Relaxed structures from a DFT study of vanadium on Mo's site beside a vacancy of Te in free-standing monolayer 2H-MoTe2

They can include metastable forms and reference structures, such as a clean host or a free molecule. Learned potentials proposed many of the starting structures, and made any amorphous part.

A slab (Mo35Te71V, charge +2, net moment 1 μB), relaxed in HSE06:
107
Lattice="21.0747 0 0 -10.5374 18.2512 0 0 0 20" pbc="T T F"
Te -8.693 17.171 8.092
Te 8.694 17.171 8.11
Te 17.521 2.035 8.228
Te 3.539 2.071 8.236
Te -1.782 5.113 8.193
Te 1.792 5.102 8.209
Te 10.539 14.158 8.215
Te 7.043 2.045 8.28
Te 10.534 2.035 8.302
Te 14.024 2.037 8.27
Te 5.272 5.082 8.319
Te 8.786 5.078 8.306
Te 12.294 5.077 8.303
Te 15.81 5.082 8.313
Te -3.521 8.121 8.292
Te 0.002 8.088 8.335
Te 3.526 8.12 8.296
Te 7.034 8.114 8.305
Te 10.539 8.102 8.301
Te 14.046 8.115 8.298
Te -5.261 11.142 8.297
Te 5.264 11.142 8.3
Te 8.781 11.132 8.293
Te 12.295 11.131 8.29
Te -1.756 11.153 8.297
Te 1.758 11.151 8.3
Te -7.021 14.165 8.281
Te -3.51 14.193 8.287
Te -0.002 14.191 8.303
Te 3.508 14.188 8.292
Te 7.024 14.168 8.293
Te -1.752 17.242 8.294
Te 1.746 17.238 8.295
Te 5.234 17.237 8.266
Te -5.246 17.254 8.275
Te -0.006 1.962 8.529
V 10.556 17.812 9.823
Mo 3.464 0.026 10.012
Mo 17.578 0 10.014
Mo 1.828 3.161 10.007
Mo 19.227 3.18 9.992
Mo 8.862 15.222 10.021
Mo 12.226 15.224 10.016
Mo 7.026 0.03 10.075
Mo 10.534 0.005 10.088
Mo 14.048 0.021 10.071
Mo 5.275 3.021 10.08
Mo 8.776 3.048 10.093
Mo 12.297 3.044 10.088
Mo 15.79 3.018 10.063
Mo 0.006 5.955 10.06
Mo -3.453 6.087 10.084
Mo 3.472 6.087 10.092
Mo 7.033 6.095 10.098
Mo 10.54 6.084 10.098
Mo 14.049 6.099 10.092
Mo -1.782 9.125 10.088
Mo 1.784 9.123 10.092
Mo 5.275 9.117 10.098
Mo 8.794 9.12 10.095
Mo 12.287 9.12 10.093
Mo 15.803 9.116 10.093
Mo 7.029 12.144 10.084
Mo 14.047 12.146 10.078
Mo -3.514 12.171 10.087
Mo -0.001 12.158 10.091
Mo 3.515 12.168 10.091
Mo 10.54 12.189 10.068
Mo -5.277 15.225 10.06
Mo -1.766 15.213 10.084
Mo 1.761 15.21 10.086
Mo 5.27 15.225 10.067
Te 3.465 2.037 11.832
Te 17.595 2.035 11.822
Te 15.823 5.062 11.845
Te 0.001 8.057 11.828
Te -7.061 14.216 11.826
Te 7.066 14.22 11.827
Te -8.843 17.296 11.797
Te -5.302 17.27 11.826
Te 5.287 17.262 11.839
Te 8.847 17.317 11.789
Te 7.027 2.032 11.886
Te 10.539 2.031 11.879
Te 14.05 2.03 11.878
Te -1.736 5.039 11.908
Te 1.744 5.047 11.901
Te 5.263 5.068 11.86
Te 8.785 5.071 11.89
Te 12.3 5.07 11.884
Te -3.513 8.107 11.886
Te 3.517 8.112 11.891
Te 7.034 8.117 11.892
Te 10.541 8.107 11.893
Te 14.047 8.115 11.89
Te -5.27 11.156 11.878
Te -1.76 11.152 11.882
Te 1.758 11.152 11.884
Te 5.272 11.156 11.884
Te 8.792 11.156 11.875
Te 12.288 11.155 11.872
Te -3.532 14.208 11.868
Te -0.003 14.198 11.872
Te 3.526 14.205 11.873
Te 10.543 14.212 11.859
Te -1.766 17.243 11.872
Te 1.762 17.243 11.87

A slab (Mo35Te71V, charge -1, net moment 2 μB), relaxed in r2SCAN+rVV10:
107
Lattice="21.2375 0 0 -10.6187 18.3922 0 0 0 20" pbc="T T F"
Te 3.58 2.02 8.095
Te 17.653 2.019 8.095
Te -1.769 5.134 8.097
Te 1.764 5.132 8.098
Te -8.829 17.375 8.132
Te 8.825 17.374 8.132
Te 7.111 2.036 8.17
Te 10.617 2.043 8.245
Te 14.123 2.036 8.169
Te 8.844 5.117 8.189
Te 12.389 5.117 8.189
Te -3.542 8.206 8.164
Te 3.539 8.205 8.165
Te 7.075 8.179 8.188
Te 10.617 8.186 8.243
Te 14.159 8.179 8.188
Te -5.304 11.244 8.245
Te -1.764 11.245 8.182
Te 1.761 11.245 8.182
Te 5.301 11.244 8.245
Te 8.847 11.256 8.19
Te 12.387 11.256 8.19
Te -7.048 14.293 8.158
Te -3.528 14.304 8.185
Te -0.002 14.303 8.236
Te 3.524 14.304 8.185
Te 7.045 14.292 8.158
Te -1.763 17.363 8.183
Te 1.76 17.362 8.183
Te 5.267 5.094 8.31
Te 15.966 5.094 8.31
Te -0.001 8.139 8.301
Te 10.617 14.366 8.304
Te -5.316 17.381 8.284
Te 5.312 17.38 8.284
Mo 7.155 0.036 10
Mo 14.08 0.036 10
Mo 3.467 0.097 9.999
Mo 17.765 0.096 9.998
Te -0.003 1.973 10.001
Mo 5.328 2.918 10
Mo 15.905 2.918 10
Mo 8.815 3.09 10
Mo 12.419 3.089 10
Mo 2.207 3.309 10.001
Mo 19.024 3.312 10.001
Mo -0.002 5.959 10
Mo 10.617 6.099 10
Mo -3.406 6.228 10
Mo 3.402 6.227 10
Mo 7.12 6.164 10
Mo 14.113 6.164 10
Mo -1.841 9.237 10
Mo 1.838 9.237 10
Mo 5.3 9.156 10
Mo 8.809 9.227 10
Mo 12.425 9.227 10
Mo 15.935 9.157 10
Mo -0.001 12.224 10
Mo 10.617 12.228 9.999
Mo -3.491 12.285 10
Mo 3.487 12.284 10
Mo 7.101 12.292 9.999
Mo 14.133 12.293 9.999
Mo -5.303 15.251 9.999
Mo -1.796 15.344 10
Mo 1.793 15.344 10
Mo 5.3 15.251 9.999
Mo -8.693 15.371 9.999
Mo 8.69 15.371 9.998
V 10.617 17.819 9.999
Mo -0.002 18.342 10
Te 5.268 5.094 11.69
Te 15.966 5.094 11.69
Te -0.001 8.139 11.698
Te 10.617 14.367 11.694
Te -5.316 17.381 11.715
Te 5.313 17.38 11.715
Te 7.111 2.036 11.831
Te 10.617 2.043 11.756
Te 14.123 2.036 11.831
Te 8.845 5.117 11.811
Te 12.389 5.117 11.811
Te -3.543 8.206 11.836
Te 3.539 8.205 11.836
Te 7.075 8.18 11.812
Te 10.617 8.187 11.757
Te 14.159 8.18 11.812
Te -5.305 11.245 11.755
Te -1.764 11.245 11.818
Te 1.761 11.245 11.818
Te 5.301 11.244 11.755
Te 8.848 11.256 11.809
Te 12.387 11.257 11.808
Te -7.049 14.293 11.84
Te -3.528 14.304 11.815
Te -0.002 14.303 11.765
Te 3.525 14.304 11.814
Te 7.046 14.292 11.84
Te -1.763 17.363 11.818
Te 1.76 17.362 11.817
Te 3.58 2.018 11.905
Te 17.654 2.017 11.904
Te -1.769 5.134 11.903
Te 1.764 5.133 11.903
Te -8.829 17.375 11.865
Te 8.825 17.375 11.865

A slab (Mo35Te71V, charge -1), relaxed in r2SCAN+rVV10:
107
Lattice="21.2375 0 0 -10.6187 18.3922 0 0 0 20" pbc="T T F"
Te 3.581 2.02 8.107
Te 17.652 2.019 8.108
Te -1.775 5.135 8.102
Te 1.77 5.135 8.102
Te -8.813 17.372 8.125
Te 8.808 17.372 8.126
Te 7.11 2.038 8.176
Te 10.617 2.043 8.244
Te 14.124 2.038 8.178
Te 8.846 5.117 8.193
Te 12.388 5.117 8.194
Te -3.546 8.207 8.168
Te 3.54 8.207 8.167
Te 7.076 8.182 8.192
Te 10.617 8.188 8.244
Te 14.157 8.182 8.193
Te -5.304 11.244 8.244
Te -1.765 11.244 8.186
Te 1.761 11.245 8.186
Te 5.3 11.244 8.244
Te 8.847 11.258 8.197
Te 12.385 11.258 8.197
Te -7.046 14.289 8.164
Te -3.527 14.303 8.19
Te -0.002 14.302 8.237
Te 3.523 14.303 8.191
Te 7.042 14.289 8.165
Te -1.763 17.363 8.188
Te 1.759 17.363 8.189
Te 5.272 5.1 8.302
Te 15.961 5.099 8.304
Te -0.003 8.139 8.297
Te 10.616 14.368 8.307
Te -5.309 17.376 8.279
Te 5.304 17.376 8.281
Mo 7.149 0.032 10.002
Mo 14.084 0.032 10.004
Mo 3.482 0.082 9.999
Mo 17.751 0.082 10.001
Te -0.002 1.956 9.986
Mo 5.327 2.936 10
Mo 15.906 2.935 10.003
Mo 8.819 3.089 10.003
Mo 12.414 3.089 10.004
Mo 2.183 3.304 9.999
Mo 19.049 3.305 10
Mo -0.003 5.964 9.998
Mo 10.616 6.103 10.003
Mo -3.419 6.226 10.001
Mo 3.414 6.226 10
Mo 7.118 6.164 10.002
Mo 14.115 6.164 10.003
Mo -1.838 9.233 10.001
Mo 1.833 9.233 10.001
Mo 5.299 9.161 10.002
Mo 8.812 9.227 10.004
Mo 12.421 9.227 10.004
Mo 15.933 9.161 10.003
Mo -0.002 12.226 10.003
Mo 10.616 12.234 10.005
Mo -3.494 12.282 10.003
Mo 3.489 12.281 10.003
Mo 7.095 12.289 10.004
Mo 14.137 12.289 10.004
Mo -5.302 15.255 10.003
Mo -1.793 15.342 10.004
Mo 1.789 15.342 10.004
Mo 5.297 15.256 10.005
Mo -8.693 15.365 10.003
Mo 8.689 15.365 10.004
V 10.616 17.744 9.996
Mo -0.002 18.348 10.004
Te 5.271 5.1 11.699
Te 15.962 5.099 11.701
Te -0.002 8.137 11.703
Te 10.617 14.37 11.701
Te -5.312 17.378 11.725
Te 5.307 17.377 11.726
Te 7.108 2.039 11.828
Te 10.616 2.044 11.763
Te 14.125 2.039 11.83
Te 8.844 5.117 11.812
Te 12.388 5.118 11.813
Te -3.544 8.206 11.836
Te 3.539 8.205 11.835
Te 7.075 8.181 11.812
Te 10.616 8.187 11.764
Te 14.158 8.181 11.814
Te -5.304 11.244 11.763
Te -1.765 11.243 11.819
Te 1.76 11.242 11.819
Te 5.299 11.242 11.763
Te 8.847 11.257 11.812
Te 12.386 11.258 11.812
Te -7.047 14.291 11.843
Te -3.528 14.303 11.817
Te -0.003 14.301 11.771
Te 3.523 14.302 11.817
Te 7.043 14.29 11.844
Te -1.764 17.363 11.819
Te 1.758 17.363 11.82
Te 3.578 2.02 11.893
Te 17.656 2.02 11.895
Te -1.772 5.135 11.898
Te 1.769 5.134 11.896
Te -8.816 17.378 11.873
Te 8.813 17.377 11.875

A slab (Mo35Te71V, charge -1, net moment 4 μB), relaxed in r2SCAN+rVV10:
107
Lattice="21.2375 0 0 -10.6187 18.3922 0 0 0 20" pbc="T T F"
Te 3.567 2.005 8.113
Te 1.747 5.136 8.113
Te -1.774 5.198 8.063
Te -8.8 17.339 8.104
Te 7.105 2.033 8.179
Te 10.615 2.044 8.223
Te 14.143 2.043 8.195
Te 17.671 2.001 8.171
Te 8.839 5.11 8.197
Te 12.389 5.111 8.203
Te -3.55 8.226 8.177
Te 3.538 8.205 8.171
Te 7.071 8.17 8.198
Te 10.612 8.174 8.224
Te 14.156 8.181 8.198
Te -5.298 11.248 8.22
Te 5.301 11.234 8.221
Te 8.846 11.241 8.202
Te 12.391 11.24 8.202
Te -1.762 11.254 8.189
Te 1.766 11.254 8.189
Te -7.048 14.279 8.176
Te -3.526 14.307 8.195
Te 0.002 14.306 8.219
Te 3.535 14.301 8.202
Te 7.069 14.289 8.193
Te 10.639 14.318 8.242
Te 5.264 17.347 8.196
Te -1.758 17.363 8.189
Te 1.762 17.368 8.201
Te 8.802 17.369 8.188
Te 5.256 5.088 8.297
Te 15.96 5.124 8.263
Te 0.004 8.163 8.285
Te -5.307 17.377 8.265
Mo 7.144 0.022 10.001
Mo 14.136 0.002 10.001
Mo 3.486 0.056 9.999
Te -0.047 1.943 9.999
Mo 5.317 2.929 10
Mo 15.908 3.016 10.001
Mo 8.83 3.076 10.001
Mo 12.394 3.07 10.001
Mo 2.165 3.294 10
Mo 19.075 3.444 10
Mo -0.023 6.009 10
Mo 7.099 6.146 10.001
Mo 10.611 6.111 10.001
Mo -3.452 6.231 10
Mo 3.408 6.221 10.001
Mo 14.141 6.154 10.001
Mo -1.823 9.24 10.001
Mo 1.831 9.24 10.001
Mo 5.297 9.173 10.001
Mo 8.826 9.204 10.001
Mo 12.4 9.203 10
Mo 15.927 9.193 10
Mo 0.002 12.248 10.001
Mo 10.622 12.242 10
Mo -7.077 12.265 10
Mo -3.507 12.277 10
Mo 3.516 12.268 10.001
Mo 7.075 12.258 10
Mo -8.747 15.314 9.999
Mo -5.303 15.274 10
Mo -1.776 15.337 10.001
Mo 1.778 15.332 10.001
Mo 5.301 15.312 10
Mo 8.805 15.307 9.999
V 10.721 17.794 9.999
Mo -0.005 18.371 10.001
Mo 6.999 18.355 10
Te 5.255 5.087 11.705
Te 15.961 5.124 11.738
Te 0.004 8.162 11.717
Te -5.308 17.377 11.734
Te 7.105 2.033 11.822
Te 10.615 2.044 11.779
Te 14.143 2.043 11.807
Te 17.672 2 11.829
Te 8.839 5.11 11.805
Te 12.389 5.111 11.799
Te -3.55 8.225 11.824
Te 3.538 8.204 11.831
Te 7.071 8.17 11.804
Te 10.612 8.174 11.777
Te 14.155 8.181 11.804
Te -5.299 11.248 11.78
Te 5.301 11.235 11.781
Te 8.846 11.242 11.798
Te 12.391 11.24 11.798
Te -1.762 11.254 11.812
Te 1.766 11.254 11.813
Te -7.049 14.279 11.823
Te -3.527 14.307 11.806
Te 0.002 14.306 11.783
Te 3.535 14.301 11.8
Te 7.07 14.29 11.807
Te 10.639 14.318 11.756
Te 5.265 17.347 11.805
Te -1.759 17.363 11.813
Te 1.762 17.368 11.801
Te 8.803 17.369 11.81
Te 3.566 2.004 11.886
Te 1.747 5.135 11.887
Te -1.774 5.198 11.937
Te -8.801 17.339 11.894

A slab (Mo35Te71V, charge -1, net moment 2 μB), relaxed in r2SCAN+rVV10:
107
Lattice="21.2375 0 0 -10.6187 18.3922 0 0 0 20" pbc="T T F"
Te -1.787 5.151 8.148
Te -8.783 17.317 8.122
Te 8.788 17.324 8.139
Te 3.553 2.07 8.198
Te 17.664 2.061 8.175
Te 1.791 5.116 8.189
Te -7.047 14.28 8.232
Te 7.048 14.281 8.232
Te 7.085 2.055 8.263
Te 10.616 2.051 8.293
Te 14.144 2.051 8.258
Te 5.307 5.119 8.288
Te 8.849 5.12 8.287
Te 12.389 5.119 8.283
Te 15.934 5.119 8.286
Te -3.545 8.192 8.254
Te 0.001 8.171 8.279
Te 3.543 8.176 8.266
Te 7.081 8.181 8.282
Te 10.62 8.184 8.298
Te 14.158 8.184 8.276
Te -5.302 11.238 8.284
Te -1.767 11.243 8.263
Te 1.766 11.238 8.266
Te 5.301 11.234 8.288
Te 8.847 11.246 8.275
Te 12.393 11.245 8.272
Te -3.527 14.302 8.262
Te -0.001 14.303 8.28
Te 3.524 14.298 8.264
Te 10.62 14.324 8.278
Te -5.29 17.37 8.259
Te -1.764 17.373 8.265
Te 1.758 17.371 8.265
Te 5.286 17.368 8.257
Te -0.016 1.972 8.358
Mo -1.825 3.167 9.925
V 10.645 18.145 9.854
Mo 3.523 0.045 9.988
Mo 17.7 0.042 9.992
Mo 15.939 3.041 10.039
Mo 1.778 3.112 9.953
Mo -3.481 6.149 10.04
Mo -0.004 6.055 10.01
Mo -8.773 15.348 10.014
Mo -5.307 15.309 10.046
Mo 5.305 15.307 10.046
Mo 8.78 15.338 10.015
Mo 7.092 0.012 10.055
Mo 14.137 0.01 10.053
Mo 5.296 3.053 10.051
Mo 8.834 3.076 10.076
Mo 12.4 3.076 10.074
Mo 3.498 6.132 10.058
Mo 7.08 6.145 10.079
Mo 10.62 6.131 10.083
Mo 14.156 6.149 10.071
Mo -5.303 9.187 10.071
Mo -1.788 9.203 10.056
Mo 1.784 9.197 10.061
Mo 5.303 9.182 10.076
Mo 8.839 9.21 10.08
Mo 12.402 9.212 10.078
Mo -0.001 12.249 10.066
Mo -7.075 12.272 10.065
Mo -3.522 12.267 10.066
Mo 3.52 12.263 10.069
Mo 7.075 12.273 10.066
Mo 10.623 12.262 10.058
Mo -1.776 15.334 10.065
Mo 1.771 15.333 10.066
Mo -0.003 18.383 10.071
Te 3.456 2.049 11.804
Te 17.788 2.054 11.799
Te 1.72 5.045 11.833
Te -1.731 5.054 11.839
Te 5.284 5.102 11.841
Te 15.965 5.101 11.818
Te -0.003 8.125 11.806
Te 10.621 14.371 11.784
Te -8.894 17.444 11.775
Te -5.346 17.394 11.802
Te 5.338 17.39 11.804
Te 8.902 17.445 11.759
Te 7.057 2.044 11.86
Te 10.619 2.046 11.856
Te 14.182 2.044 11.856
Te 8.843 5.113 11.875
Te 12.401 5.114 11.873
Te -3.526 8.162 11.859
Te 3.525 8.16 11.865
Te 7.075 8.182 11.878
Te 10.621 8.188 11.865
Te 14.167 8.181 11.874
Te -5.303 11.245 11.853
Te -1.767 11.232 11.863
Te 1.764 11.231 11.865
Te 5.304 11.245 11.855
Te 8.852 11.267 11.864
Te 12.389 11.265 11.865
Te -7.078 14.325 11.856
Te -3.544 14.314 11.857
Te -0.002 14.305 11.852
Te 3.542 14.312 11.857
Te 7.078 14.326 11.856
Te -1.78 17.374 11.863
Te 1.775 17.374 11.863

A slab (Mo35Te71V, charge -1, net moment 4 μB), relaxed in r2SCAN+rVV10:
107
Lattice="21.2375 0 0 -10.6187 18.3922 0 0 0 20" pbc="T T F"
Te -1.782 5.185 8.133
Te 1.782 5.173 8.149
Te -8.797 17.329 8.13
Te 3.603 2.031 8.159
Te 17.649 2.024 8.175
Te 3.548 8.2 8.249
Te 10.622 14.294 8.243
Te 8.796 17.33 8.154
Te 5.275 17.354 8.241
Te 7.106 2.04 8.252
Te 10.621 2.043 8.283
Te 14.141 2.042 8.256
Te 5.301 5.108 8.286
Te 8.851 5.11 8.277
Te 12.389 5.109 8.281
Te 15.936 5.111 8.278
Te -3.547 8.196 8.26
Te 0.003 8.19 8.276
Te 7.08 8.176 8.276
Te 10.619 8.172 8.289
Te 14.158 8.177 8.277
Te -5.305 11.241 8.281
Te 5.306 11.239 8.278
Te 8.847 11.235 8.275
Te 12.392 11.235 8.277
Te -1.768 11.25 8.265
Te 1.769 11.252 8.265
Te -7.07 14.291 8.254
Te -3.53 14.301 8.266
Te 0.001 14.304 8.277
Te 3.532 14.299 8.266
Te 7.069 14.287 8.253
Te -5.281 17.363 8.251
Te -1.757 17.365 8.264
Te 1.762 17.366 8.268
Te 0.01 2.022 8.392
Mo 1.917 3.163 9.913
Mo 19.352 3.196 9.908
V 10.645 18.176 9.858
Mo 3.54 0.011 9.998
Mo 5.31 3.014 10.034
Mo 15.934 3.032 10.036
Mo -3.489 6.141 10.036
Mo -0.007 6.086 10.013
Mo 3.485 6.161 10.033
Mo -8.85 15.336 10.019
Mo -5.305 15.321 10.049
Mo 5.304 15.324 10.049
Mo 8.851 15.325 10.02
Mo 7.06 18.377 10.004
Mo 7.102 0.004 10.052
Mo 14.15 0.001 10.054
Mo 8.846 3.066 10.07
Mo 12.396 3.063 10.071
Mo 7.085 6.136 10.066
Mo 10.619 6.124 10.077
Mo 14.162 6.136 10.068
Mo -5.31 9.194 10.071
Mo -1.783 9.213 10.056
Mo 1.792 9.213 10.055
Mo 5.305 9.192 10.069
Mo 8.845 9.199 10.075
Mo 12.394 9.196 10.076
Mo -7.077 12.264 10.067
Mo -3.529 12.266 10.068
Mo 0 12.258 10.067
Mo 3.533 12.266 10.068
Mo 7.076 12.26 10.066
Mo 10.619 12.266 10.059
Mo -1.769 15.329 10.066
Mo 1.773 15.327 10.066
Mo 0.001 18.383 10.069
Te 3.478 2.034 11.813
Te 17.775 2.032 11.796
Te -1.732 5.065 11.84
Te 1.74 5.059 11.822
Te 5.269 5.09 11.804
Te 15.968 5.093 11.818
Te 0.004 8.145 11.808
Te -7.097 14.333 11.84
Te 7.096 14.326 11.84
Te 10.623 14.338 11.826
Te -5.329 17.386 11.815
Te 5.32 17.376 11.83
Te 8.905 17.445 11.765
Te -8.906 17.456 11.784
Te 7.067 2.038 11.856
Te 10.62 2.041 11.86
Te 14.179 2.04 11.854
Te 8.84 5.106 11.868
Te 12.4 5.106 11.866
Te -3.528 8.163 11.853
Te 3.53 8.166 11.859
Te 7.072 8.17 11.867
Te 10.618 8.174 11.866
Te 14.165 8.171 11.87
Te -5.306 11.246 11.86
Te -1.767 11.238 11.865
Te 1.769 11.238 11.863
Te 5.307 11.241 11.859
Te 8.851 11.251 11.861
Te 12.387 11.251 11.861
Te -3.546 14.313 11.858
Te 0.001 14.305 11.858
Te 3.547 14.31 11.858
Te -1.773 17.37 11.862
Te 1.776 17.37 11.86

A slab (Mo35Te71V, charge -1, net moment 2 μB), relaxed in HSE06:
107
Lattice="21.0747 0 0 -10.5374 18.2512 0 0 0 20" pbc="T T F"
Te -1.77 5.122 8.147
Te -8.703 17.176 8.135
Te 8.708 17.185 8.139
Te 3.534 2.037 8.205
Te 17.516 2.032 8.171
Te 1.782 5.089 8.186
Te -6.991 14.165 8.241
Te 6.992 14.168 8.238
Te 7.036 2.031 8.26
Te 10.535 2.029 8.292
Te 14.028 2.026 8.256
Te 5.271 5.08 8.285
Te 8.783 5.077 8.284
Te 12.294 5.075 8.281
Te 15.813 5.074 8.292
Te -3.517 8.131 8.255
Te 0 8.109 8.288
Te 3.518 8.115 8.269
Te 7.029 8.118 8.28
Te 10.541 8.118 8.3
Te 14.05 8.117 8.277
Te -5.261 11.148 8.291
Te 1.752 11.149 8.27
Te 5.261 11.145 8.292
Te -1.753 11.156 8.267
Te 8.781 11.157 8.278
Te 12.299 11.156 8.276
Te -3.5 14.185 8.269
Te -0.003 14.188 8.286
Te 3.495 14.182 8.268
Te 10.538 14.211 8.287
Te -5.24 17.224 8.261
Te -1.75 17.232 8.268
Te 1.74 17.23 8.266
Te 5.235 17.225 8.26
Te -0.019 1.973 8.355
Mo 1.774 3.112 9.943
Mo 19.237 3.145 9.914
V 10.559 17.99 9.863
Mo 3.519 0.026 9.994
Mo 14.018 0.005 10.049
Mo 17.546 0.028 9.994
Mo 5.266 3.03 10.039
Mo 15.806 3.003 10.031
Mo 0.002 6.01 10.013
Mo -3.45 6.107 10.034
Mo -8.705 15.22 10.018
Mo -5.263 15.187 10.048
Mo 5.258 15.183 10.044
Mo 8.711 15.213 10.016
Mo 7.041 0.005 10.051
Mo 8.768 3.048 10.066
Mo 12.304 3.048 10.066
Mo 3.474 6.082 10.052
Mo 7.03 6.098 10.069
Mo 10.54 6.078 10.075
Mo 14.044 6.099 10.064
Mo -1.777 9.134 10.054
Mo 1.772 9.127 10.058
Mo 5.267 9.108 10.071
Mo 8.772 9.136 10.074
Mo 12.309 9.137 10.073
Mo 15.812 9.11 10.068
Mo -0.001 12.149 10.065
Mo -7.021 12.172 10.065
Mo -3.494 12.168 10.066
Mo 3.492 12.164 10.066
Mo 7.022 12.174 10.063
Mo 10.543 12.162 10.057
Mo -1.763 15.211 10.064
Mo 1.756 15.21 10.063
Mo -0.005 18.237 10.065
Te 3.448 2.039 11.787
Te 7.008 2.026 11.845
Te 10.537 2.027 11.841
Te 14.066 2.023 11.845
Te 17.637 2.033 11.791
Te -1.722 5.017 11.827
Te 1.715 5.017 11.83
Te 5.25 5.062 11.823
Te 15.843 5.055 11.797
Te -0.004 8.065 11.797
Te -5.262 11.151 11.844
Te 5.264 11.153 11.843
Te -0.002 14.19 11.842
Te 3.511 14.196 11.849
Te 7.02 14.211 11.847
Te 10.537 14.253 11.777
Te 5.282 17.248 11.798
Te -8.812 17.299 11.775
Te -5.289 17.251 11.804
Te 8.815 17.298 11.763
Te 8.777 5.071 11.858
Te 12.305 5.07 11.859
Te -3.5 8.097 11.851
Te 3.503 8.095 11.852
Te 7.024 8.115 11.865
Te 10.541 8.119 11.85
Te 14.057 8.111 11.863
Te -1.753 11.143 11.857
Te 1.751 11.141 11.858
Te 8.785 11.174 11.853
Te 12.294 11.17 11.857
Te -7.021 14.207 11.851
Te -3.514 14.197 11.851
Te -1.764 17.237 11.853
Te 1.756 17.236 11.853

A slab (Mo35Te71V, charge -1, net moment 4 μB), relaxed in HSE06:
107
Lattice="21.0747 0 0 -10.5374 18.2512 0 0 0 20" pbc="T T F"
Te 3.558 1.977 8.12
Te -1.765 5.135 8.077
Te 1.743 5.092 8.114
Te -8.695 17.181 8.098
Te 7.059 2.01 8.179
Te 10.527 2.024 8.235
Te 14.013 2.021 8.194
Te 17.497 1.992 8.159
Te 8.769 5.071 8.198
Te 12.287 5.072 8.205
Te 3.512 8.144 8.17
Te 7.018 8.107 8.199
Te 10.528 8.113 8.236
Te 14.043 8.117 8.198
Te -3.519 8.152 8.178
Te -5.251 11.148 8.233
Te 5.262 11.147 8.232
Te -1.743 11.156 8.19
Te 1.756 11.163 8.19
Te 8.777 11.16 8.206
Te 12.295 11.154 8.206
Te -6.978 14.153 8.174
Te -3.491 14.184 8.196
Te 0.004 14.186 8.229
Te 3.511 14.189 8.206
Te 7.014 14.186 8.192
Te -1.738 17.22 8.189
Te 1.742 17.226 8.199
Te 5.211 17.215 8.203
Te 8.725 17.257 8.211
Te 5.214 5.046 8.315
Te 15.829 5.084 8.279
Te 0.007 8.084 8.303
Te 10.56 14.218 8.257
Te -5.245 17.231 8.275
Mo 3.489 0.048 9.999
Mo 7.112 0.018 9.999
Mo 17.447 0.003 9.999
Te -0.035 1.934 9.997
Mo 5.291 2.891 9.999
Mo 12.296 3.049 9.999
Mo 15.76 2.982 9.999
Mo 8.754 3.056 9.999
Mo 2.167 3.274 10
Mo 18.906 3.375 10
Mo -0.021 5.93 10
Mo 7.053 6.105 9.999
Mo 10.526 6.058 9.999
Mo 14.018 6.113 9.999
Mo -3.419 6.178 10
Mo 3.372 6.186 10
Mo 5.258 9.091 9.999
Mo 8.749 9.14 9.999
Mo 12.31 9.135 9.999
Mo 15.806 9.101 9.999
Mo -1.815 9.164 9.999
Mo 1.828 9.171 9.999
Mo 0.005 12.138 9.999
Mo 10.54 12.148 9.998
Mo -7.02 12.163 9.998
Mo -3.465 12.174 9.999
Mo 3.485 12.174 9.999
Mo 7.024 12.174 9.999
Mo -5.25 15.136 9.998
Mo -8.652 15.173 9.998
Mo -1.763 15.214 9.998
Mo 1.77 15.213 9.999
Mo 5.262 15.195 9.999
Mo 8.725 15.192 9.999
V 10.687 17.631 9.999
Mo -0.004 18.215 9.999
Mo 3.47 18.248 9.999
Te 5.214 5.046 11.684
Te 15.829 5.084 11.72
Te 0.007 8.084 11.696
Te 10.56 14.217 11.74
Te -5.245 17.23 11.722
Te 7.059 2.01 11.819
Te 10.527 2.023 11.763
Te 14.013 2.02 11.804
Te 17.496 1.992 11.84
Te 8.769 5.071 11.8
Te 12.287 5.072 11.793
Te 3.512 8.144 11.829
Te 7.018 8.108 11.8
Te 10.528 8.113 11.762
Te 14.043 8.117 11.799
Te -3.519 8.152 11.82
Te -5.251 11.149 11.764
Te 5.263 11.147 11.765
Te -1.743 11.157 11.808
Te 1.756 11.163 11.808
Te 8.777 11.161 11.791
Te 12.295 11.154 11.791
Te -6.978 14.153 11.822
Te -3.491 14.184 11.8
Te 0.004 14.186 11.768
Te 3.511 14.189 11.791
Te 7.014 14.186 11.805
Te -1.738 17.22 11.809
Te 1.742 17.226 11.798
Te 5.211 17.215 11.795
Te 8.725 17.257 11.787
Te 3.558 1.976 11.879
Te -1.765 5.136 11.923
Te 1.743 5.092 11.886
Te -8.695 17.181 11.899
